Relaxed surfaces of Ag4MgAl3O8 (R-3m)

Miller indices refer to the conventional cell with roughly a = 5.8 Å, c = 18.2 Å. A slab's termination, or an adsorbate's site, needn't be the most stable one. Unless it was free, the lattice is the bulk crystal's, which may come from another functional.

A (10-11) slab (8 Ag, 6 Al, 2 Mg and 16 O atoms), relaxed in RPBE with the first 16 atoms held:
32
Lattice="6.0109 0 0 -3.0054 6.3681 0 0 0 23.0966" pbc="T T F"
O 1.59 2.706 9.652
O 4.421 2.706 9.652
Ag 1.503 0.709 10.27
Ag 4.508 0.709 10.27
Mg 0 3.893 10.27
Al 3.005 3.893 10.27
O -1.59 5.081 10.888
O 1.59 5.081 10.888
O 3.005 3.416 12.209
O 0 3.456 12.302
Ag 0 1.418 12.774
Ag 3.005 1.418 12.774
Al -1.503 4.602 12.774
Al 1.503 4.602 12.774
O 3.005 5.749 13.246
O 0 5.789 13.34
O 3.005 2.131 7.139
O 0 2.013 7.277
Ag 3.005 0.02 7.491
Ag 3.005 6.355 7.686
Al 1.503 3.025 7.842
Al 4.507 3.025 7.842
O 0 4.302 7.934
O 3.005 4.339 8.241
O -1.413 4.157 14.777
O 1.413 4.157 14.777
Al 0 5.487 15.167
Mg 3.005 5.473 15.28
Ag 1.518 2.137 15.367
Ag 4.493 2.137 15.367
O 1.628 0.132 15.853
O 4.383 0.132 15.853

A (10-11) slab (8 Ag, 6 Al, 2 Mg and 16 O atoms), relaxed in RPBE with the first 16 atoms held:
32
Lattice="6.0109 0 0 -3.0054 6.3681 0 0 0 23.0966" pbc="T T F"
O 1.628 0.132 5.994
O 4.383 0.132 5.994
Ag 1.518 2.137 6.479
Ag 4.493 2.137 6.479
Mg 3.005 5.473 6.566
Al 0 5.487 6.679
O -1.413 4.157 7.069
O 1.413 4.157 7.069
O 0 5.789 8.507
O 3.005 5.749 8.6
Ag 0 1.418 9.072
Ag 3.005 1.418 9.072
Al -1.503 4.602 9.072
Al 1.503 4.602 9.072
O 0 3.456 9.544
O 3.005 3.416 9.638
O -1.585 5.07 10.971
O 1.585 5.07 10.971
Ag 1.505 0.691 11.59
Ag 4.506 0.691 11.59
Mg 0 3.911 11.581
Al 3.005 3.911 11.564
O 1.593 2.716 12.148
O 4.418 2.716 12.148
O 3.005 4.329 13.593
O 0 4.291 13.879
Al 1.506 3.013 13.967
Al 4.505 3.013 13.967
Ag 3.005 6.344 14.147
Ag 3.005 0.006 14.324
O 0 2.004 14.533
O 3.005 2.112 14.668

A (10-11) slab with O added as an adsorbate (8 Ag, 6 Al, 2 Mg and 17 O atoms), relaxed in RPBE with the first 16 atoms held:
33
Lattice="6.0109 0 0 -3.0054 6.3681 0 0 0 23.0966" pbc="T T F"
O 3.005 2.131 5.889
O 0 2.013 6.027
Ag 3.005 0.02 6.241
Ag 3.005 6.355 6.436
Al 1.503 3.025 6.592
Al 4.507 3.025 6.592
O 0 4.302 6.684
O 3.005 4.339 6.991
O 1.59 2.706 8.402
O 4.421 2.706 8.402
Ag 1.503 0.709 9.02
Ag 4.508 0.709 9.02
Mg 0 3.893 9.02
Al 3.005 3.893 9.02
O -1.59 5.081 9.638
O 1.59 5.081 9.638
O 3.005 3.422 10.969
O -0.006 3.456 11.082
Al -1.52 4.586 11.491
Al 1.514 4.605 11.513
Ag -0.004 1.423 11.568
Ag 3.019 1.423 11.557
O 3.016 5.74 11.997
O 0.009 5.758 12.055
O -1.455 4.081 13.529
O 1.436 4.232 13.474
Al -0.095 5.269 13.882
Ag 1.535 2.195 14.017
Mg 3.06 5.4 13.997
Ag 4.523 2.102 14.327
O 1.681 0.2 14.413
O 4.786 0.146 15.195
O 0.664 5.738 15.589

A (10-11) slab with O added as an adsorbate (8 Ag, 6 Al, 2 Mg and 17 O atoms), relaxed in RPBE with the first 16 atoms held:
33
Lattice="6.0109 0 0 -3.0054 6.3681 0 0 0 23.0966" pbc="T T F"
O 3.005 2.131 5.889
O 0 2.013 6.027
Ag 3.005 0.02 6.241
Ag 3.005 6.355 6.436
Al 1.503 3.025 6.592
Al 4.507 3.025 6.592
O 0 4.302 6.684
O 3.005 4.339 6.991
O 1.59 2.706 8.402
O 4.421 2.706 8.402
Ag 1.503 0.709 9.02
Ag 4.508 0.709 9.02
Mg 0 3.893 9.02
Al 3.005 3.893 9.02
O -1.59 5.081 9.638
O 1.59 5.081 9.638
O 3.003 3.416 10.959
O 0.008 3.452 11.065
Al -1.515 4.579 11.514
Al 1.518 4.58 11.497
Ag 0.007 1.419 11.579
Ag 2.988 1.428 11.563
O 3.013 5.729 12.016
O -0.032 5.769 12.049
O -1.417 4.123 13.454
O 1.419 4.107 13.466
Al 0.057 5.327 13.866
Mg 2.949 5.363 14.017
Ag 4.474 2.106 14.098
O 4.34 0.09 14.525
Ag 1.501 2.332 14.53
O -1.366 5.918 15.041
O 1.668 0.751 15.791

A (10-11) slab with O added as an adsorbate (8 Ag, 6 Al, 2 Mg and 17 O atoms), relaxed in RPBE with the first 16 atoms held:
33
Lattice="6.0109 0 0 -3.0054 6.3681 0 0 0 23.0966" pbc="T T F"
O 3.005 2.131 5.889
O 0 2.013 6.027
Ag 3.005 0.02 6.241
Ag 3.005 6.355 6.436
Al 1.503 3.025 6.592
Al 4.507 3.025 6.592
O 0 4.302 6.684
O 3.005 4.339 6.991
O 1.59 2.706 8.402
O 4.421 2.706 8.402
Ag 1.503 0.709 9.02
Ag 4.508 0.709 9.02
Mg 0 3.893 9.02
Al 3.005 3.893 9.02
O -1.59 5.081 9.638
O 1.59 5.081 9.638
O 3.009 3.426 10.97
O -0.004 3.451 11.079
Ag 3.001 1.433 11.542
Al -1.517 4.604 11.511
Al 1.519 4.581 11.493
Ag 0.004 1.412 11.581
O 3.007 5.725 12.032
O -0.017 5.77 12.009
O 1.407 4.092 13.484
O -1.403 4.225 13.528
Al 0.065 5.352 13.815
Ag 4.493 2.168 14.069
Mg 2.923 5.317 14.06
Ag 1.511 2.113 14.218
O 4.325 0.145 14.452
O 1.868 0.14 14.995
O -2.144 5.93 15.777

A (10-11) slab (8 Ag, 6 Al, 2 Mg and 16 O atoms), relaxed in RPBE with the first 16 atoms held:
32
Lattice="6.0109 0 0 -3.0054 6.3681 0 0 0 23.0966" pbc="T T F"
O 3.005 2.131 5.889
O 0 2.013 6.027
Ag 3.005 0.02 6.241
Ag 3.005 6.355 6.436
Al 1.503 3.025 6.592
Al 4.507 3.025 6.592
O 0 4.302 6.684
O 3.005 4.339 6.991
O 1.59 2.706 8.402
O 4.421 2.706 8.402
Ag 1.503 0.709 9.02
Ag 4.508 0.709 9.02
Mg 0 3.893 9.02
Al 3.005 3.893 9.02
O -1.59 5.081 9.638
O 1.59 5.081 9.638
O 3.005 3.432 10.969
O -0.001 3.461 11.082
Ag 3.004 1.444 11.521
Al -1.513 4.61 11.526
Al 1.51 4.61 11.525
Ag -0.001 1.428 11.551
O 3.004 5.748 11.974
O -0.002 5.79 11.987
O -1.412 4.202 13.514
O 1.409 4.203 13.512
Al -0.002 5.532 13.853
Mg 3.003 5.512 14.01
Ag 1.514 2.183 14.09
Ag 4.494 2.183 14.094
O 1.63 0.179 14.543
O 4.376 0.178 14.544

A (10-11) slab with O2H added as an adsorbate (8 Ag, 6 Al, 1 H, 2 Mg and 18 O atoms), relaxed in RPBE with the first 16 atoms held:
35
Lattice="6.0109 0 0 -3.0054 6.3681 0 0 0 23.0966" pbc="T T F"
O 3.005 2.131 5.889
O 0 2.013 6.027
Ag 3.005 0.02 6.241
Ag 3.005 6.355 6.436
Al 1.503 3.025 6.592
Al 4.507 3.025 6.592
O 0 4.302 6.684
O 3.005 4.339 6.991
O 1.59 2.706 8.402
O 4.421 2.706 8.402
Ag 1.503 0.709 9.02
Ag 4.508 0.709 9.02
Mg 0 3.893 9.02
Al 3.005 3.893 9.02
O -1.59 5.081 9.638
O 1.59 5.081 9.638
O 3.002 3.417 10.954
O 0.005 3.444 11.061
Ag 3.009 1.425 11.527
Al -1.522 4.573 11.505
Al 1.517 4.581 11.522
Ag 0.007 1.399 11.556
O 2.996 5.718 12.044
O 0.021 5.77 12.025
O -1.416 4.093 13.427
O 1.393 4.138 13.506
Al -0.052 5.343 13.826
Ag 1.541 2.079 14.113
Ag 4.552 2.105 14.089
Mg 3.058 5.299 14.1
O 1.684 0.041 14.601
O 4.395 0.032 14.769
H 4.167 0.117 15.709
O 3.174 4.203 16.222
O 2.529 4.574 17.242

A (10-11) slab with O2H added as an adsorbate (8 Ag, 6 Al, 1 H, 2 Mg and 18 O atoms), relaxed in RPBE with the first 16 atoms held:
35
Lattice="6.0109 0 0 -3.0054 6.3681 0 0 0 23.0966" pbc="T T F"
O 3.005 2.131 5.889
O 0 2.013 6.027
Ag 3.005 0.02 6.241
Ag 3.005 6.355 6.436
Al 1.503 3.025 6.592
Al 4.507 3.025 6.592
O 0 4.302 6.684
O 3.005 4.339 6.991
O 1.59 2.706 8.402
O 4.421 2.706 8.402
Ag 1.503 0.709 9.02
Ag 4.508 0.709 9.02
Mg 0 3.893 9.02
Al 3.005 3.893 9.02
O -1.59 5.081 9.638
O 1.59 5.081 9.638
O 3.007 3.436 10.969
O -0.003 3.451 11.074
Ag 3.009 1.451 11.514
Al -1.515 4.613 11.525
Al 1.511 4.611 11.516
Ag 0.003 1.426 11.602
O 3.003 5.737 12.007
O 0.001 5.799 11.966
O -1.385 4.201 13.499
O 1.386 4.18 13.459
Al -0.011 5.538 13.82
Ag 1.453 2.187 14.079
Ag 4.538 2.162 14.122
Mg 2.997 5.415 14.102
O 4.37 0.135 14.546
O 1.61 0.191 14.491
O 2.761 2.804 15.841
O 2.872 4.215 16.059
H 2.174 4.398 16.719

A (10-11) slab with O2H added as an adsorbate (8 Ag, 6 Al, 1 H, 2 Mg and 18 O atoms), relaxed in RPBE with the first 16 atoms held:
35
Lattice="6.0109 0 0 -3.0054 6.3681 0 0 0 23.0966" pbc="T T F"
O 3.005 2.131 5.889
O 0 2.013 6.027
Ag 3.005 0.02 6.241
Ag 3.005 6.355 6.436
Al 1.503 3.025 6.592
Al 4.507 3.025 6.592
O 0 4.302 6.684
O 3.005 4.339 6.991
O 1.59 2.706 8.402
O 4.421 2.706 8.402
Ag 1.503 0.709 9.02
Ag 4.508 0.709 9.02
Mg 0 3.893 9.02
Al 3.005 3.893 9.02
O -1.59 5.081 9.638
O 1.59 5.081 9.638
O 3.005 3.424 10.96
O 0.001 3.464 11.074
Ag 0.001 1.442 11.543
Al -1.513 4.613 11.518
Al 1.511 4.612 11.528
Ag 3.006 1.437 11.567
O -0.004 5.776 12.037
O 3.007 5.77 11.953
O -1.464 4.173 13.444
O 1.449 4.185 13.468
Al 0.014 5.436 13.949
Mg 3.005 5.525 13.97
Ag 1.571 2.157 14.125
Ag 4.423 2.193 14.079
O 4.391 0.193 14.528
O 1.641 0.13 14.584
O -0.182 2.881 15.79
O 0.009 4.307 15.867
H -0.689 4.604 16.486

A (10-11) slab with O2H added as an adsorbate (8 Ag, 6 Al, 1 H, 2 Mg and 18 O atoms), relaxed in RPBE with the first 16 atoms held:
35
Lattice="6.0109 0 0 -3.0054 6.3681 0 0 0 23.0966" pbc="T T F"
O 1.628 0.132 5.994
O 4.383 0.132 5.994
Ag 1.518 2.137 6.479
Ag 4.493 2.137 6.479
Mg 3.005 5.473 6.566
Al 0 5.487 6.679
O -1.413 4.157 7.069
O 1.413 4.157 7.069
O 0 5.789 8.507
O 3.005 5.749 8.6
Ag 0 1.418 9.072
Ag 3.005 1.418 9.072
Al -1.503 4.602 9.072
Al 1.503 4.602 9.072
O 0 3.456 9.544
O 3.005 3.416 9.638
O -1.582 5.082 10.966
O 1.584 5.063 10.963
Ag 1.505 0.696 11.641
Ag 4.504 0.673 11.575
Mg 0.004 3.908 11.589
Al 3.008 3.908 11.556
O 4.417 2.685 12.11
O 1.602 2.724 12.197
O 3.046 4.363 13.504
O -0.054 4.288 13.788
Al 4.522 3.002 13.917
Al 1.514 3.102 14.051
Ag -2.94 6.344 14.131
Ag 2.984 0.016 14.334
O 0.013 2.006 14.525
O 3.038 2.149 14.666
O 1.676 4.151 15.988
O 1.868 5.576 15.954
H 2.462 3.816 16.467

A (10-11) slab with O2H added as an adsorbate (8 Ag, 6 Al, 1 H, 2 Mg and 18 O atoms), relaxed in RPBE with the first 16 atoms held:
35
Lattice="6.0109 0 0 -3.0054 6.3681 0 0 0 23.0966" pbc="T T F"
O 3.005 2.131 5.889
O 0 2.013 6.027
Ag 3.005 0.02 6.241
Ag 3.005 6.355 6.436
Al 1.503 3.025 6.592
Al 4.507 3.025 6.592
O 0 4.302 6.684
O 3.005 4.339 6.991
O 1.59 2.706 8.402
O 4.421 2.706 8.402
Ag 1.503 0.709 9.02
Ag 4.508 0.709 9.02
Mg 0 3.893 9.02
Al 3.005 3.893 9.02
O -1.59 5.081 9.638
O 1.59 5.081 9.638
O 3.013 3.418 10.962
O -0.01 3.452 11.076
Ag 2.997 1.425 11.548
Al -1.517 4.592 11.506
Al 1.525 4.567 11.494
Ag -0.003 1.406 11.57
O 3.02 5.714 12.04
O -0.032 5.763 12.039
O 1.433 4.086 13.433
O -1.392 4.158 13.599
Al 0.076 5.316 13.826
Mg 2.924 5.327 14.057
Ag 1.452 2.14 14.179
Ag 4.459 2.077 14.152
O 4.3 0.029 14.605
O 1.564 0.085 14.808
O -1.455 6.2 16.255
H -1.791 4.329 16.504
O -2.404 5.095 16.466
